Relaxed structures from a DFT study of one K atom on free-standing monolayer h-BN with a 21.8° tilt boundary of pentagons and heptagons, with B-B bonds

They can include metastable forms and reference structures, such as a clean host or a free molecule. Learned potentials proposed many of the starting structures, and made any amorphous part.

A slab (B48KN48, net moment 1 μB), relaxed in r2SCAN+rVV10:
97
Lattice="13.252 0 0 0 19.331 0 0 0 14" pbc="T T F"
N 3.405 9.668 4.733
N 10.032 9.669 4.716
B 4.267 8.56 4.849
B 10.895 8.561 4.833
N 5.64 8.953 4.898
N 12.268 8.952 4.89
N 5.64 10.381 4.912
N 12.268 10.382 4.904
B 4.267 10.774 4.871
B 10.895 10.774 4.856
N 10.403 7.269 5.048
B 2.01 9.667 4.989
B 8.637 9.667 4.975
N 3.776 7.269 5.067
B 0.033 7.981 5.114
B 6.658 7.981 5.113
N 1.442 8.303 5.132
N 8.068 8.303 5.118
N 8.068 11.027 5.143
B 0.033 11.349 5.143
B 6.658 11.35 5.142
N 3.776 12.061 5.113
N 10.403 12.061 5.094
B 2.351 7.14 5.217
B 8.977 7.142 5.197
N 1.442 11.027 5.156
B 8.977 12.188 5.241
B 4.75 6.255 5.335
B 11.378 6.258 5.319
N 6.164 6.603 5.299
N 12.791 6.603 5.296
B 2.35 12.189 5.259
N 6.164 12.724 5.348
N 12.791 12.725 5.344
B 4.75 13.072 5.388
B 11.378 13.069 5.372
B 0.47 5.528 5.545
B 7.095 5.528 5.536
N 1.881 5.805 5.495
N 8.508 5.805 5.472
N 1.881 13.522 5.55
N 8.508 13.522 5.529
N 10.897 4.941 5.634
B 0.47 13.799 5.598
B 7.095 13.799 5.591
B 2.834 4.734 5.736
B 9.461 4.738 5.705
N 4.27 4.94 5.657
N 4.27 14.386 5.717
N 10.897 14.384 5.695
N 0.001 4.187 5.836
N 6.628 4.187 5.828
B 2.834 14.592 5.793
B 9.461 14.588 5.765
B 5.221 3.874 5.898
B 11.848 3.881 5.883
N 0.001 15.14 5.891
N 6.628 15.139 5.886
B 11.848 15.446 5.937
B 5.221 15.453 5.952
B 7.561 3.134 6.118
N 2.356 3.432 6.103
N 8.983 3.431 6.063
N 8.984 15.896 6.122
N 4.761 2.539 6.208
N 11.382 2.543 6.187
B 0.934 3.132 6.151
N 2.356 15.896 6.155
B 0.934 16.197 6.198
B 7.562 16.193 6.17
N 4.761 16.79 6.25
N 11.381 16.786 6.231
B 5.671 1.4 6.404
B 12.303 1.419 6.399
N 7.082 1.788 6.433
B 3.332 2.403 6.394
B 9.956 2.413 6.363
B 3.332 16.929 6.434
B 9.956 16.918 6.41
B 5.671 17.932 6.429
B 12.303 17.913 6.423
N 0.443 1.797 6.492
N 0.443 17.536 6.521
N 7.082 17.544 6.469
N 5.132 0.002 6.563
N 11.751 0.002 6.603
B 3.687 0.003 6.806
B 10.302 0.003 6.803
B 8.073 0.831 6.778
N 9.476 1.181 6.842
B 8.074 18.506 6.797
B 1.447 0.817 6.871
N 2.861 1.177 6.869
N 2.862 18.162 6.891
N 9.476 18.156 6.872
B 1.447 18.521 6.885
K 12.905 0.034 9.284

A slab (B48KN48, net moment 1 μB), relaxed in r2SCAN+rVV10:
97
Lattice="13.252 0 0 0 19.331 0 0 0 14" pbc="T T F"
K 1.737 0.009 5.685
N 3.383 9.664 6.097
N 10.009 9.664 6.084
B 4.246 8.557 6.23
B 10.873 8.558 6.221
B 4.246 10.772 6.218
B 10.873 10.771 6.207
N 12.246 8.949 6.266
N 5.618 8.95 6.273
B 8.614 9.665 6.345
N 5.618 10.379 6.266
N 12.246 10.379 6.257
B 1.988 9.665 6.351
N 3.754 12.063 6.433
N 10.381 12.061 6.426
N 3.754 7.268 6.459
N 10.381 7.27 6.455
B 0.011 7.979 6.499
B 6.636 7.981 6.503
N 1.42 8.302 6.508
N 8.046 8.304 6.506
N 1.42 11.029 6.494
N 8.046 11.027 6.491
B 6.636 11.35 6.486
B 0.011 11.351 6.482
B 2.328 7.139 6.604
B 8.955 7.144 6.604
B 2.328 12.193 6.58
B 8.955 12.188 6.578
B 4.729 6.256 6.733
B 11.356 6.26 6.73
N 6.142 6.605 6.699
N 12.769 6.603 6.693
N 6.142 12.727 6.671
N 12.769 12.73 6.664
B 4.729 13.076 6.702
B 11.356 13.073 6.698
N 1.86 13.531 6.847
B 0.448 5.524 6.937
B 7.074 5.532 6.948
N 1.86 5.802 6.879
N 8.486 5.81 6.889
N 8.486 13.523 6.855
B 0.448 13.809 6.905
B 7.074 13.802 6.915
N 4.249 4.938 7.048
N 4.249 14.395 7.013
N 10.875 14.388 7.016
B 2.812 4.731 7.119
B 9.44 4.744 7.13
N 10.875 4.946 7.053
B 2.812 14.602 7.086
B 9.44 14.59 7.094
N 6.606 4.191 7.236
N 13.231 4.182 7.22
N 6.606 15.143 7.203
N 13.231 15.151 7.187
B 5.201 3.875 7.294
B 11.825 3.88 7.294
B 5.201 15.458 7.262
B 11.825 15.454 7.262
N 2.335 15.91 7.435
B 0.908 3.119 7.524
B 7.543 3.138 7.531
N 2.335 3.422 7.465
N 8.962 3.438 7.485
N 8.962 15.895 7.451
B 0.908 16.213 7.496
B 7.543 16.194 7.501
N 4.741 2.535 7.586
N 11.36 2.545 7.595
N 4.741 16.797 7.562
N 11.36 16.786 7.569
B 9.936 16.917 7.749
B 5.658 1.399 7.789
B 12.275 1.407 7.797
N 0.427 1.778 7.835
N 7.063 1.789 7.829
B 3.311 2.396 7.774
B 9.936 2.414 7.775
B 3.311 16.934 7.751
N 7.063 17.541 7.81
N 0.426 17.552 7.817
B 5.657 17.93 7.775
B 12.275 17.923 7.782
N 5.117 -0.001 7.924
N 11.721 -0.001 7.924
B 8.058 0.826 8.161
N 2.836 1.165 8.233
N 9.455 1.174 8.222
N 2.836 18.161 8.22
N 9.455 18.152 8.207
B 8.057 18.501 8.151
B 3.672 19.329 8.177
B 10.286 19.329 8.16
B 1.405 0.8 8.315
B 1.405 18.525 8.307
